Relaxed point defects in KLiSi2Ge4P6 (Pm)

Each is one defect in a periodic cell, named by the atoms that it adds and removes. Nearby atoms may have rearranged, and its site needn't be the most stable one. Unless it was free, the lattice is the bulk crystal's, which may come from another functional.

Ge in place of one P atom (Ge17K4Li4P23Si8, charge +3), loosely relaxed in r2SCAN:
56
Lattice="8.5643 -7.2067 -0.0017 -8.5643 -7.2067 0.0017 7.1597 0 -10.47" pbc="T T T"
Si 5.561 -3.566 -9.703
Si 5.558 -10.717 -9.571
Si 14.098 -7.165 -9.648
Si 5.663 -7.002 -9.599
K 1.911 -5.474 -9.462
K 10.522 -9.069 -9.416
K 1.892 -9.021 -9.424
K 10.521 -5.389 -9.402
P -0.882 -7.195 -8.983
P 7.844 -7.216 -9.024
P 7.714 -3.602 -9.023
P 7.703 -10.767 -8.931
P 4.158 -3.769 -7.959
P 12.723 -7.243 -7.864
P 4.189 -10.676 -7.769
Ge 7.434 -8.945 -7.466
Ge -1.263 -5.395 -7.503
Ge 7.459 -5.421 -7.535
Ge 7.29 -1.82 -7.542
Ge 5.051 -5.997 -7.31
Ge 4.987 -1.93 -6.582
Ge 4.993 -12.636 -6.51
Ge 5.15 -8.987 -6.383
P 9.358 -8.92 -6.159
P 0.579 -8.949 -6.092
P 0.63 -5.419 -6.107
P 9.305 -5.331 -6.115
Ge 2.774 -7.307 -6.007
Si 0.176 -7.172 -4.756
Si 9.044 -7.139 -4.77
Si 0.489 -3.509 -4.823
Si 0.434 -10.774 -4.73
Li -4.093 -7.434 -4.483
Li 4.636 -3.505 -4.367
Li 4.564 -11.511 -4.089
Li 4.738 -8.102 -3.719
P -1.464 -3.489 -3.663
P 2.093 -7.145 -3.558
P -1.472 -10.744 -3.499
P -1.638 -7.154 -3.485
P 7.127 -7.123 -3.542
P 2.251 -3.524 -3.474
P 2.228 -14.325 -3.392
P 2.216 -10.742 -3.393
Ge -0.751 -5.306 -2.31
Ge -0.724 -12.538 -2.166
Ge 7.876 -8.947 -2.244
Ge -0.785 -8.919 -2.148
Ge 1.78 -5.313 -1.995
Ge 1.779 -12.541 -1.871
Ge 1.783 -8.925 -1.923
Ge 1.818 -1.751 -1.925
P 6.331 -8.955 -0.455
P -2.19 -5.336 -0.482
P 6.321 -5.311 -0.36
P -2.24 -8.868 -0.265

Ge in place of one P atom (Ge17K4Li4P23Si8, charge -1), relaxed in r2SCAN:
56
Lattice="8.5643 -7.2067 -0.0017 -8.5643 -7.2067 0.0017 7.1597 0 -10.47" pbc="T T T"
Si 5.572 -10.817 -9.607
Si 5.587 -7.208 -9.604
Si 14.125 -7.209 -9.645
Si 5.571 -3.594 -9.609
K 1.885 -8.999 -9.367
K 10.462 -9.017 -9.376
K 1.887 -5.414 -9.368
K 10.462 -5.396 -9.374
P 7.696 -10.811 -8.893
P -0.881 -7.205 -8.904
P 7.707 -7.208 -8.878
P 7.694 -3.603 -8.893
P 4.161 -10.804 -7.866
P 12.722 -7.206 -7.887
P 4.163 -3.611 -7.867
P 4.192 -7.206 -7.841
Ge -1.262 -9.005 -7.412
Ge 7.342 -9.018 -7.388
Ge -1.261 -5.408 -7.409
Ge 7.339 -5.397 -7.389
Ge 4.94 -12.616 -6.545
Ge 4.979 -9.023 -6.52
Ge 4.977 -5.391 -6.516
Ge 4.94 -1.797 -6.546
P 9.333 -9.03 -6.151
P 0.704 -8.995 -6.129
P 0.705 -5.419 -6.126
P 9.327 -5.385 -6.148
Si 0.48 -10.805 -4.774
Si 0.432 -7.208 -4.766
Si 9.006 -7.209 -4.793
Si 0.479 -3.606 -4.774
Li 4.416 -7.209 -4.499
Li 4.607 -10.795 -4.378
Li -4.003 -7.208 -4.387
Li 4.606 -3.621 -4.378
Ge 6.889 -7.206 -3.666
P -1.433 -10.78 -3.551
P -1.474 -7.208 -3.532
P -1.433 -3.635 -3.549
P 2.239 -10.806 -3.404
P 2.196 -7.206 -3.408
P 10.778 -7.208 -3.413
P 2.238 -3.61 -3.404
Ge 7.82 -8.986 -2.261
Ge 7.821 -5.427 -2.261
Ge -0.699 -9.004 -2.209
Ge -0.698 -5.412 -2.209
Ge 1.766 -12.611 -1.902
Ge 1.805 -9.006 -1.901
Ge 1.808 -5.407 -1.897
Ge 1.765 -1.805 -1.903
P -2.197 -9.008 -0.377
P 6.362 -9.027 -0.397
P -2.195 -5.406 -0.376
P 6.366 -5.386 -0.393

Ge in place of one P atom (Ge17K4Li4P23Si8, charge +2, atomic moments summing to 0.5 μB), loosely relaxed in r2SCAN:
56
Lattice="8.5643 -7.2067 -0.0017 -8.5643 -7.2067 0.0017 7.1597 0 -10.47" pbc="T T T"
Si 14.083 -7.156 -9.654
Si 5.549 -3.539 -9.735
Si 5.499 -10.71 -9.554
Si 5.567 -6.974 -9.525
K 1.879 -9.014 -9.371
K 10.418 -9.037 -9.406
K 1.865 -5.46 -9.432
K 10.445 -5.428 -9.411
P -0.912 -7.175 -8.958
P 7.68 -3.586 -9.001
P 7.622 -10.734 -8.872
P 7.721 -7.202 -8.914
P 4.112 -3.684 -8.029
P 12.679 -7.269 -7.903
P 4.101 -10.797 -7.765
Ge 7.251 -12.589 -7.465
Ge 7.368 -5.373 -7.475
Ge 7.262 -1.805 -7.514
Ge 7.271 -8.941 -7.37
Ge 4.915 -5.8 -7.269
Ge 4.931 -1.906 -6.615
Ge 4.919 -12.696 -6.543
Ge 5.039 -9.257 -6.239
P 0.617 -8.981 -6.164
P 9.264 -8.919 -6.156
P 0.643 -5.367 -6.172
Ge 3.177 -7.371 -6.095
P 9.253 -5.324 -6.109
Si 0.323 -7.17 -4.85
Si 9.029 -7.137 -4.767
Si 0.47 -3.524 -4.828
Si 0.426 -10.748 -4.75
Li -4.028 -7.405 -4.46
Li 4.656 -3.523 -4.41
Li 4.603 -11.429 -4.19
P 2.242 -7.149 -3.667
Li 4.81 -8.272 -3.587
P -1.417 -3.528 -3.578
P -1.451 -10.726 -3.475
P -1.492 -7.151 -3.534
P 7.137 -7.127 -3.525
P 2.273 -3.512 -3.517
P 2.239 -14.324 -3.413
P 2.228 -10.752 -3.43
Ge -0.637 -5.345 -2.279
Ge -0.715 -12.534 -2.156
Ge 7.926 -8.942 -2.228
Ge -0.725 -8.9 -2.136
Ge 1.924 -5.34 -2.053
Ge 1.873 -8.906 -1.983
Ge 1.798 -12.536 -1.891
Ge 1.874 -1.754 -1.938
P 6.343 -8.93 -0.482
P -2.168 -5.332 -0.503
P 6.306 -5.304 -0.365
P -2.252 -8.845 -0.265

Si in place of one K atom (Ge16K3Li4P24Si9, charge +1), loosely relaxed in r2SCAN:
56
Lattice="8.5643 -7.2067 -0.0017 -8.5643 -7.2067 0.0017 7.1597 0 -10.47" pbc="T T T"
Si 0.658 -5.408 -9.881
Si 5.5 -10.831 -9.679
Si 14.062 -7.19 -9.681
Si 5.618 -7.2 -9.598
Si 5.617 -3.615 -9.599
K 10.53 -9.339 -9.357
K 1.965 -8.683 -9.355
K 10.473 -5.405 -9.391
P 7.642 -10.967 -8.953
P 7.784 -7.213 -8.953
P -0.924 -7.055 -8.953
P 7.783 -3.601 -8.954
P 4.15 -10.792 -7.901
P 12.712 -7.228 -7.904
P 4.271 -7.199 -7.805
P 4.271 -3.615 -7.805
Ge -1.114 -9.011 -7.469
Ge 7.453 -9.011 -7.47
Ge 7.424 -5.407 -7.434
Ge -1.321 -5.408 -7.282
Ge 5.079 -9.055 -6.572
Ge 5.076 -1.758 -6.571
Ge 4.827 -12.614 -6.541
Ge 5.103 -5.407 -6.509
P 0.81 -9 -6.107
P 9.379 -9.021 -6.111
P 0.731 -5.408 -6.133
P 9.369 -5.407 -6.105
Si 0.5 -10.814 -4.755
Si 0.497 -7.198 -4.75
Si 9.063 -7.208 -4.758
Si 0.497 -3.615 -4.753
Li 4.579 -7.199 -4.466
Li 4.576 -3.611 -4.47
Li 4.616 -10.813 -4.327
Li -3.948 -7.207 -4.326
P -1.476 -10.756 -3.623
P 7.089 -7.262 -3.624
P -1.424 -7.18 -3.54
P -1.422 -3.631 -3.542
P 2.263 -7.223 -3.386
P 2.262 -3.59 -3.388
P 2.218 -10.818 -3.275
P 10.78 -7.205 -3.279
Ge 7.648 -5.406 -2.32
Ge -0.719 -8.993 -2.22
Ge 7.846 -9.025 -2.222
Ge -0.649 -5.405 -2.173
Ge 1.501 -12.615 -1.92
Ge 1.867 -5.406 -1.888
Ge 1.768 -8.967 -1.829
Ge 1.767 -1.847 -1.828
P 6.245 -5.407 -0.453
P -2.206 -8.988 -0.395
P 6.358 -9.033 -0.398
P -2.18 -5.408 -0.373

Si in place of one K atom (Ge16K3Li4P24Si9, charge +3), relaxed in r2SCAN:
56
Lattice="8.5643 -7.2067 -0.0017 -8.5643 -7.2067 0.0017 7.1597 0 -10.47" pbc="T T T"
Si 5.509 -7.155 -9.672
Si 5.51 -3.66 -9.674
Si 5.547 -10.779 -9.642
Si 14.11 -7.241 -9.644
K 10.487 -9.248 -9.445
K 1.923 -8.775 -9.442
K 10.432 -5.405 -9.406
P 7.695 -10.79 -8.987
P -0.869 -7.231 -8.987
P 7.645 -7.212 -8.952
P 7.644 -3.6 -8.952
Si 2.441 -5.406 -8.099
P 4.138 -10.811 -7.892
P 12.699 -7.207 -7.897
P 4.214 -7.093 -7.762
P 4.216 -3.724 -7.763
Ge -1.281 -9.011 -7.455
Ge 7.284 -9.008 -7.456
Ge -1.205 -5.407 -7.548
Ge 7.421 -5.406 -7.458
Ge 5.008 -12.614 -6.592
Ge 4.919 -9.056 -6.514
Ge 4.915 -1.755 -6.518
Ge 5.192 -5.409 -6.374
P 0.722 -9.04 -6.181
P 9.288 -8.978 -6.182
P 0.776 -5.408 -6.21
P 9.36 -5.406 -6.125
Si 0.458 -10.815 -4.793
Si 0.52 -7.249 -4.809
Si 9.022 -7.204 -4.794
Si 0.519 -3.565 -4.811
Li 4.629 -10.914 -4.395
Li 4.558 -7.317 -4.354
Li -3.934 -7.11 -4.395
Li 4.557 -3.497 -4.357
P -1.495 -10.764 -3.612
P 7.069 -7.255 -3.612
P -1.44 -7.179 -3.648
P -1.439 -3.639 -3.649
P 2.264 -10.746 -3.386
P 2.242 -7.202 -3.407
P 2.241 -3.612 -3.409
P 2.264 -0.065 -3.386
Ge 1.466 -12.612 -2.297
Ge 7.781 -9.06 -2.256
Ge -0.781 -8.963 -2.252
Ge -0.718 -5.409 -2.254
Ge 7.566 -5.406 -2.286
Ge 1.702 -8.945 -1.893
Ge 1.781 -5.407 -1.901
Ge 1.701 -1.868 -1.896
P -2.303 -5.408 -0.48
P -2.272 -8.984 -0.416
P 6.293 -9.036 -0.417
P 6.286 -5.406 -0.366

Si in place of one K atom (Ge16K3Li4P24Si9, charge -1), relaxed in r2SCAN:
56
Lattice="8.5643 -7.2067 -0.0017 -8.5643 -7.2067 0.0017 7.1597 0 -10.47" pbc="T T T"
Si 0.557 -5.414 -10.042
Si 5.574 -10.838 -9.661
Si 14.141 -7.198 -9.664
Si 5.578 -7.198 -9.566
Si 5.583 -3.631 -9.563
K 10.486 -9.315 -9.307
K 1.921 -8.73 -9.315
K 10.453 -5.422 -9.319
P 7.744 -10.952 -9.064
P -0.817 -7.077 -9.07
P 7.717 -7.212 -8.865
P 7.722 -3.625 -8.865
P 4.199 -10.817 -7.887
P 12.77 -7.223 -7.889
P 4.187 -7.195 -7.798
P 4.196 -3.632 -7.791
Ge -1.215 -9.006 -7.46
Ge 7.333 -9.029 -7.454
Ge -1.187 -5.415 -7.427
Ge 7.338 -5.419 -7.385
Ge 5 -12.622 -6.573
Ge 5.011 -9.017 -6.52
Ge 5.012 -5.419 -6.483
Ge 5.031 -1.808 -6.522
P 0.728 -9.007 -6.111
P 9.281 -9.029 -6.112
P 0.763 -5.415 -6.111
P 9.298 -5.418 -6.089
Si 0.455 -10.798 -4.769
Si 9.018 -7.241 -4.767
Si 0.47 -3.622 -4.751
Si 0.474 -7.209 -4.75
Li 4.598 -10.808 -4.429
Li -3.959 -7.223 -4.433
Li 4.535 -7.238 -4.436
Li 4.533 -3.579 -4.45
P -1.497 -10.767 -3.591
P 7.067 -7.272 -3.589
P -1.439 -7.193 -3.518
P -1.442 -3.639 -3.519
P 2.22 -10.798 -3.37
P 2.229 -7.224 -3.365
P 10.787 -7.244 -3.374
P 2.228 -3.607 -3.37
Ge 7.698 -5.415 -2.304
Ge -0.727 -9.007 -2.194
Ge 7.838 -9.035 -2.194
Ge -0.687 -5.414 -2.144
Ge 1.582 -12.625 -2.014
Ge 1.827 -5.413 -1.862
Ge 1.777 -9.005 -1.842
Ge 1.777 -1.829 -1.845
P -2.204 -8.997 -0.361
P 6.362 -9.04 -0.361
P 6.276 -5.415 -0.432
P -2.222 -5.414 -0.349

Si in place of one K atom (Ge16K3Li4P24Si9, charge -3), loosely relaxed in r2SCAN:
56
Lattice="8.5643 -7.2067 -0.0017 -8.5643 -7.2067 0.0017 7.1597 0 -10.47" pbc="T T T"
Si 0.734 -5.313 -10.214
Si 5.647 -10.824 -9.639
Si 5.558 -7.219 -9.56
Si 14.288 -7.214 -9.619
Si 5.584 -3.638 -9.57
K 10.472 -9.214 -9.307
K 1.896 -8.843 -9.307
P -0.612 -7.005 -9.235
K 10.424 -5.455 -9.248
P 7.854 -10.899 -9.15
P 7.652 -7.281 -8.775
P 7.68 -3.633 -8.8
P 4.227 -10.818 -7.879
P 12.841 -7.219 -7.874
P 4.082 -7.186 -7.827
P 4.117 -3.634 -7.834
Ge -1.085 -5.392 -7.544
Ge -1.316 -8.953 -7.429
Ge 7.22 -9.123 -7.325
Ge 7.251 -5.442 -7.347
Ge 5.14 -12.608 -6.592
Ge 4.872 -8.953 -6.478
Ge 4.893 -5.413 -6.5
Ge 4.943 -1.879 -6.481
P 0.664 -9.017 -6.12
P 9.236 -9.011 -6.096
P 0.785 -5.406 -6.115
P 9.233 -5.42 -6.091
Si 0.43 -10.789 -4.784
Si 0.477 -7.212 -4.768
Si 9.014 -7.239 -4.76
Si 0.481 -3.62 -4.753
Li 4.603 -10.82 -4.466
Li -3.969 -7.229 -4.481
Li 4.522 -7.221 -4.432
Li 4.522 -3.59 -4.433
P -1.508 -10.778 -3.586
P 7.067 -7.265 -3.578
P -1.427 -7.199 -3.522
P -1.426 -3.641 -3.513
P 2.213 -10.81 -3.412
P 2.227 -7.23 -3.366
P 10.789 -7.231 -3.385
P 2.234 -3.611 -3.358
Ge 7.703 -5.412 -2.272
Ge -0.723 -9.022 -2.183
Ge 7.852 -9.032 -2.18
Ge -0.678 -5.422 -2.123
Ge 1.591 -12.611 -2.04
Ge 1.784 -9.032 -1.848
Ge 1.822 -5.422 -1.847
Ge 1.792 -1.815 -1.84
P -2.207 -9.014 -0.357
P 6.321 -5.43 -0.37
P 6.404 -9.02 -0.334
P -2.213 -5.426 -0.346

Si in place of one K atom (Ge16K3Li4P24Si9, charge +2, atomic moments summing to 0.5 μB), loosely relaxed in r2SCAN:
56
Lattice="8.5643 -7.2067 -0.0017 -8.5643 -7.2067 0.0017 7.1597 0 -10.47" pbc="T T T"
Si 5.527 -10.786 -9.652
Si 5.502 -7.157 -9.68
Si 14.091 -7.233 -9.655
Si 5.503 -3.656 -9.679
K 10.472 -9.27 -9.458
K 1.907 -8.751 -9.455
K 10.417 -5.407 -9.423
P 7.668 -10.784 -8.98
P -0.897 -7.234 -8.979
P 7.628 -7.205 -8.946
P 7.627 -3.608 -8.944
Si 2.419 -5.406 -8.109
P 4.117 -10.808 -7.899
P 12.682 -7.213 -7.903
P 4.2 -7.088 -7.769
P 4.202 -3.726 -7.767
Ge -1.306 -9.013 -7.451
Ge 7.258 -9.004 -7.453
Ge -1.238 -5.406 -7.546
Ge 7.402 -5.407 -7.441
Ge 4.975 -12.615 -6.589
Ge 4.894 -9.054 -6.514
Ge 4.895 -1.758 -6.514
Ge 5.169 -5.409 -6.367
P 0.702 -9.039 -6.194
P 9.266 -8.98 -6.196
P 0.748 -5.406 -6.218
P 9.352 -5.407 -6.14
Si 0.467 -10.817 -4.797
Si 0.515 -7.253 -4.823
Si 9.032 -7.204 -4.798
Si 0.516 -3.56 -4.823
Li 4.603 -10.906 -4.385
Li -3.961 -7.117 -4.383
Li 4.587 -7.309 -4.33
Li 4.587 -3.505 -4.332
P -1.462 -10.786 -3.59
P -1.436 -7.188 -3.648
P 7.102 -7.233 -3.591
P -1.435 -3.629 -3.649
P 2.24 -10.754 -3.404
P 10.804 -7.268 -3.404
P 2.243 -7.203 -3.437
P 2.243 -3.611 -3.435
Ge 7.829 -9.052 -2.256
Ge -0.734 -8.971 -2.252
Ge -0.71 -5.409 -2.269
Ge 7.688 -5.406 -2.246
Ge 1.605 -12.614 -2.109
Ge 1.761 -8.949 -1.897
Ge 1.795 -5.408 -1.931
Ge 1.759 -1.866 -1.895
P -2.294 -5.406 -0.491
P -2.266 -8.984 -0.432
P 6.299 -9.036 -0.435
P 6.281 -5.406 -0.392

Si in place of one K atom (Ge16K3Li4P24Si9, charge -2, atomic moments summing to 0.4 μB), relaxed in r2SCAN:
56
Lattice="8.5643 -7.2067 -0.0017 -8.5643 -7.2067 0.0017 7.1597 0 -10.47" pbc="T T T"
Si 0.667 -5.375 -10.14
Si 5.614 -10.832 -9.643
Si 5.567 -7.205 -9.566
Si 14.205 -7.196 -9.645
Si 5.577 -3.63 -9.566
K 10.476 -9.269 -9.318
K 1.899 -8.785 -9.31
K 10.437 -5.432 -9.277
P 7.803 -10.931 -9.096
P -0.725 -7.049 -9.134
P 7.688 -7.23 -8.831
P 7.695 -3.617 -8.832
P 4.216 -10.821 -7.877
P 12.802 -7.224 -7.88
P 4.135 -7.198 -7.817
P 4.148 -3.635 -7.813
Ge -1.138 -5.411 -7.477
Ge 7.285 -9.056 -7.409
Ge -1.267 -8.976 -7.431
Ge 7.294 -5.421 -7.367
Ge 5.068 -12.623 -6.579
Ge 4.958 -8.988 -6.503
Ge 4.949 -5.42 -6.499
Ge 4.983 -1.85 -6.5
P 0.696 -9.017 -6.11
P 9.259 -9.021 -6.111
P 0.775 -5.415 -6.112
P 9.264 -5.417 -6.091
Si 0.446 -10.796 -4.77
Si 0.479 -7.213 -4.755
Si 9.011 -7.24 -4.768
Si 0.477 -3.621 -4.755
Li -3.965 -7.232 -4.46
Li 4.601 -10.821 -4.45
Li 4.533 -7.238 -4.432
Li 4.53 -3.587 -4.438
P -1.503 -10.776 -3.587
P 7.064 -7.265 -3.584
P -1.431 -7.196 -3.519
P -1.431 -3.637 -3.518
P 2.219 -10.807 -3.387
P 2.23 -7.229 -3.361
P 10.787 -7.236 -3.388
P 2.231 -3.606 -3.366
Ge 7.704 -5.414 -2.284
Ge -0.725 -9.015 -2.19
Ge 7.844 -9.028 -2.189
Ge -0.684 -5.416 -2.136
Ge 1.591 -12.623 -2.022
Ge 1.825 -5.416 -1.856
Ge 1.779 -9.023 -1.844
Ge 1.782 -1.816 -1.847
P -2.201 -9.007 -0.356
P 6.294 -5.413 -0.402
P 6.38 -9.025 -0.348
P -2.221 -5.416 -0.35

Si in place of one Li atom (Ge16K4Li3P24Si9, charge +1), relaxed in r2SCAN:
56
Lattice="8.5643 -7.2067 -0.0017 -8.5643 -7.2067 0.0017 7.1597 0 -10.47" pbc="T T T"
Si 5.568 -7.208 -9.659
Si 5.536 -10.798 -9.597
Si 14.117 -7.208 -9.62
Si 5.536 -3.614 -9.596
K 1.86 -9.03 -9.389
K 10.432 -8.995 -9.363
K 1.86 -5.383 -9.389
K 10.432 -5.416 -9.362
P 7.656 -10.793 -8.878
P -0.885 -7.209 -8.909
P 7.666 -7.205 -8.879
P 7.656 -3.621 -8.878
P 4.127 -7.206 -7.931
P 12.71 -7.206 -7.868
P 4.119 -10.821 -7.837
P 4.118 -3.594 -7.837
Ge -1.271 -9.006 -7.417
Ge 7.302 -8.996 -7.387
Ge -1.271 -5.41 -7.419
Ge 7.3 -5.416 -7.385
Ge 4.928 -8.969 -6.576
Ge 4.927 -5.444 -6.573
Ge 4.948 -12.631 -6.531
Ge 4.948 -1.783 -6.532
P 0.706 -9.015 -6.156
P 0.705 -5.397 -6.155
P 9.265 -9.006 -6.12
P 9.264 -5.412 -6.118
Si 0.465 -10.806 -4.78
Si 0.43 -7.206 -4.831
Si 9.052 -7.21 -4.755
Si 0.466 -3.608 -4.776
Si 4.567 -7.207 -4.569
Li 4.609 -10.891 -4.385
Li -3.968 -7.198 -4.371
Li 4.604 -3.51 -4.378
P -1.438 -10.805 -3.548
P -1.438 -7.206 -3.546
P 2.212 -7.206 -3.468
P 7.144 -7.209 -3.508
P -1.441 -3.609 -3.548
P 2.244 -10.825 -3.438
P 10.807 -7.207 -3.393
P 2.248 -3.59 -3.438
Ge -0.671 -9.006 -2.219
Ge 7.86 -9.03 -2.184
Ge -0.669 -5.407 -2.219
Ge 7.861 -5.385 -2.187
Ge 1.815 -12.6 -1.899
Ge 1.863 -9.028 -1.929
Ge 1.865 -5.385 -1.927
Ge 1.813 -1.814 -1.901
P -2.207 -9.01 -0.412
P 6.332 -9.016 -0.38
P -2.205 -5.405 -0.411
P 6.336 -5.399 -0.379

Si in place of one Li atom (Ge16K4Li3P24Si9, charge +3), loosely relaxed in r2SCAN:
56
Lattice="8.5643 -7.2067 -0.0017 -8.5643 -7.2067 0.0017 7.1597 0 -10.47" pbc="T T T"
Si 5.593 -7.207 -9.715
Si 14.098 -7.209 -9.594
Si 5.519 -10.784 -9.547
K 1.866 -9.091 -9.515
K 1.866 -5.324 -9.514
Si 5.518 -3.629 -9.546
K 10.425 -8.982 -9.275
K 10.426 -5.432 -9.274
P 7.65 -10.8 -8.869
P -0.874 -7.206 -8.948
P 7.676 -7.207 -8.901
P 7.65 -3.615 -8.87
P 4.067 -7.207 -8.055
P 12.729 -7.208 -7.809
P 4.119 -10.812 -7.711
P 4.116 -3.601 -7.712
Ge -1.219 -8.983 -7.416
Ge 7.34 -8.988 -7.416
Ge -1.216 -5.432 -7.413
Ge 7.34 -5.427 -7.416
Ge 4.97 -8.858 -6.684
Ge 4.97 -5.554 -6.686
Ge 5.026 -12.662 -6.477
Ge 5.024 -1.753 -6.475
P 0.793 -9.041 -6.194
P 0.795 -5.374 -6.191
P 9.227 -8.982 -6.085
P 9.229 -5.432 -6.086
Si 0.644 -7.209 -4.877
Si 0.455 -10.799 -4.789
Si 8.878 -7.207 -4.75
Si 0.455 -3.616 -4.788
Si 4.64 -7.204 -4.743
Li 4.587 -11.16 -4.3
Li -4.02 -7.193 -4.288
Li 4.59 -3.238 -4.292
P -1.462 -10.71 -3.575
P -1.208 -7.208 -3.556
P -1.463 -3.704 -3.574
P 2.508 -7.208 -3.513
P 6.836 -7.207 -3.538
P 2.224 -10.91 -3.445
P 2.225 -3.505 -3.444
P 10.588 -7.207 -3.339
Ge 7.629 -9.08 -2.207
Ge -0.527 -9.012 -2.203
Ge -0.526 -5.403 -2.204
Ge 7.63 -5.334 -2.207
Ge 1.568 -12.596 -1.872
Ge 2.045 -9.092 -1.937
Ge 2.047 -5.323 -1.936
Ge 1.567 -1.818 -1.874
P -2.138 -9.017 -0.442
P -2.135 -5.395 -0.443
P 6.226 -9.038 -0.307
P 6.23 -5.378 -0.305

Si in place of one Li atom (Ge16K4Li3P24Si9, charge -1), loosely relaxed in r2SCAN:
56
Lattice="8.5643 -7.2067 -0.0017 -8.5643 -7.2067 0.0017 7.1597 0 -10.47" pbc="T T T"
Si 5.554 -10.791 -9.612
Si 5.54 -7.154 -9.592
Si 14.111 -7.196 -9.644
Si 5.478 -3.582 -9.575
K 10.473 -8.961 -9.444
K 1.873 -5.409 -9.396
K 10.404 -5.344 -9.358
K 1.838 -9.02 -9.279
P 7.691 -10.809 -8.93
P -0.904 -7.217 -8.893
P 7.673 -7.14 -8.881
P 7.594 -3.64 -8.805
P 12.688 -7.16 -7.912
P 4.058 -3.609 -7.899
P 4.176 -10.801 -7.83
P 4.132 -7.174 -7.835
Ge 7.367 -8.983 -7.457
Ge -1.358 -9.006 -7.386
Ge -1.266 -5.396 -7.422
Ge 7.205 -5.439 -7.273
Ge 5.047 -8.934 -6.596
Ge 4.814 -1.804 -6.601
Ge 4.949 -12.611 -6.525
P 9.324 -9.011 -6.16
Ge 4.889 -5.61 -6.179
P 0.63 -8.995 -6.132
P 0.701 -5.41 -6.143
P 9.28 -5.385 -6.143
Si 0.447 -10.804 -4.778
Si 0.402 -7.197 -4.783
Si 9.144 -7.198 -4.801
Si 0.504 -3.6 -4.787
Li 4.589 -3.541 -4.476
Si 4.906 -7.793 -4.354
Li -3.938 -7.196 -4.426
Li 4.652 -10.52 -4.171
P -1.476 -10.797 -3.568
P 7.222 -7.282 -3.602
P -1.483 -7.181 -3.525
P 2.22 -7.22 -3.511
P -1.378 -3.592 -3.528
P 2.214 -10.811 -3.427
P 10.873 -7.201 -3.406
P 2.285 -3.61 -3.445
Ge 7.824 -5.412 -2.26
Ge -0.713 -8.992 -2.205
Ge -0.659 -5.403 -2.192
Ge -0.602 -1.813 -2.182
Ge 1.813 -8.98 -1.956
Ge 1.882 -5.436 -1.959
Ge 1.78 -12.609 -1.92
Ge 1.902 -1.826 -1.91
P -2.222 -8.971 -0.363
P 6.393 -9.001 -0.428
P -2.212 -5.378 -0.408
P 6.341 -5.388 -0.412

Si in place of one Li atom (Ge16K4Li3P24Si9, charge -3), loosely relaxed in r2SCAN:
56
Lattice="8.5643 -7.2067 -0.0017 -8.5643 -7.2067 0.0017 7.1597 0 -10.47" pbc="T T T"
Si 14.075 -7.21 -9.735
Si 5.486 -10.83 -9.64
Si 5.498 -7.21 -9.552
Si 5.462 -3.586 -9.632
K 10.363 -9.017 -9.481
K 10.361 -5.389 -9.476
K 1.812 -8.994 -9.296
K 1.82 -5.436 -9.296
P 7.598 -10.781 -8.861
P -0.959 -7.214 -8.919
P 7.577 -3.647 -8.851
P 7.62 -7.208 -8.829
P 12.609 -7.205 -8.069
P 4.045 -10.821 -7.988
P 4.023 -3.595 -7.992
P 4.124 -7.215 -7.76
Ge 7.158 -12.61 -7.431
Ge 7.147 -1.813 -7.427
Ge 7.217 -8.986 -7.306
Ge 7.208 -5.444 -7.289
Ge 4.737 -12.625 -6.653
Ge 4.72 -1.798 -6.657
Ge 4.883 -8.963 -6.321
Ge 4.903 -5.521 -6.25
P 0.588 -8.986 -6.175
P 9.314 -9.028 -6.188
P 0.595 -5.426 -6.175
P 9.317 -5.385 -6.19
Si 0.508 -10.801 -4.819
Si 0.338 -7.205 -4.812
Si 9.235 -7.205 -4.831
Si 0.501 -3.61 -4.818
Li -3.917 -7.214 -4.549
Si 5.146 -7.181 -4.077
Li 4.682 -9.788 -3.867
Li 4.706 -4.534 -3.86
P -1.372 -10.851 -3.561
P -1.541 -7.206 -3.558
P 2.182 -7.202 -3.594
P 7.358 -7.197 -3.595
P -1.383 -3.557 -3.566
P 2.309 -10.755 -3.502
P 2.301 -3.654 -3.497
P -6.147 -7.205 -3.449
Ge -0.514 -12.605 -2.224
Ge -0.72 -8.996 -2.232
Ge -0.731 -5.412 -2.23
Ge -0.527 -1.8 -2.23
Ge 1.991 -12.553 -1.967
Ge 1.818 -8.945 -2.024
Ge 1.808 -5.462 -2.02
Ge 1.975 -1.855 -1.967
P 6.418 -9.028 -0.526
P 6.425 -5.386 -0.524
P -2.228 -8.999 -0.402
P -2.238 -5.422 -0.398

Si in place of one Li atom (Ge16K4Li3P24Si9, charge +2, atomic moments summing to 0.5 μB), loosely relaxed in r2SCAN:
56
Lattice="8.5643 -7.2067 -0.0017 -8.5643 -7.2067 0.0017 7.1597 0 -10.47" pbc="T T T"
Si 5.589 -7.207 -9.711
Si 5.524 -10.787 -9.573
Si 14.101 -7.207 -9.598
Si 5.524 -3.627 -9.573
K 1.856 -9.068 -9.436
K 1.856 -5.346 -9.437
K 10.446 -8.991 -9.332
K 10.446 -5.422 -9.332
P 7.649 -10.792 -8.869
P -0.886 -7.207 -8.917
P 7.682 -7.207 -8.908
P 7.649 -3.621 -8.869
P 4.106 -7.207 -8.023
P 4.119 -10.803 -7.76
P 12.717 -7.207 -7.822
P 4.12 -3.61 -7.76
Ge -1.26 -8.997 -7.411
Ge 7.33 -8.983 -7.404
Ge -1.261 -5.416 -7.411
Ge 7.33 -5.431 -7.404
Ge 4.961 -8.882 -6.639
Ge 4.961 -5.532 -6.639
Ge 4.978 -12.637 -6.488
Ge 4.978 -1.776 -6.488
P 0.726 -9.021 -6.168
P 0.725 -5.392 -6.167
P 9.266 -8.993 -6.123
P 9.266 -5.421 -6.123
Si 0.463 -10.812 -4.789
Si 0.487 -7.206 -4.843
Si 9.007 -7.207 -4.763
Si 0.463 -3.601 -4.789
Si 4.579 -7.206 -4.634
Li 4.607 -11.092 -4.287
Li -4.007 -7.203 -4.35
Li 4.607 -3.314 -4.282
P -1.45 -10.776 -3.566
P -1.45 -3.637 -3.566
P -1.371 -7.207 -3.541
P 2.296 -7.207 -3.487
P 7.044 -7.207 -3.545
P 2.234 -10.863 -3.439
P 10.73 -7.207 -3.369
P 2.234 -3.551 -3.439
Ge -0.619 -9.015 -2.223
Ge 7.776 -9.04 -2.202
Ge -0.619 -5.399 -2.222
Ge 7.776 -5.373 -2.203
Ge 1.724 -12.609 -1.886
Ge 1.932 -9.062 -1.931
Ge 1.932 -5.352 -1.931
Ge 1.724 -1.804 -1.886
P -2.183 -9.015 -0.437
P 6.293 -9.026 -0.352
P -2.184 -5.398 -0.437
P 6.293 -5.388 -0.352
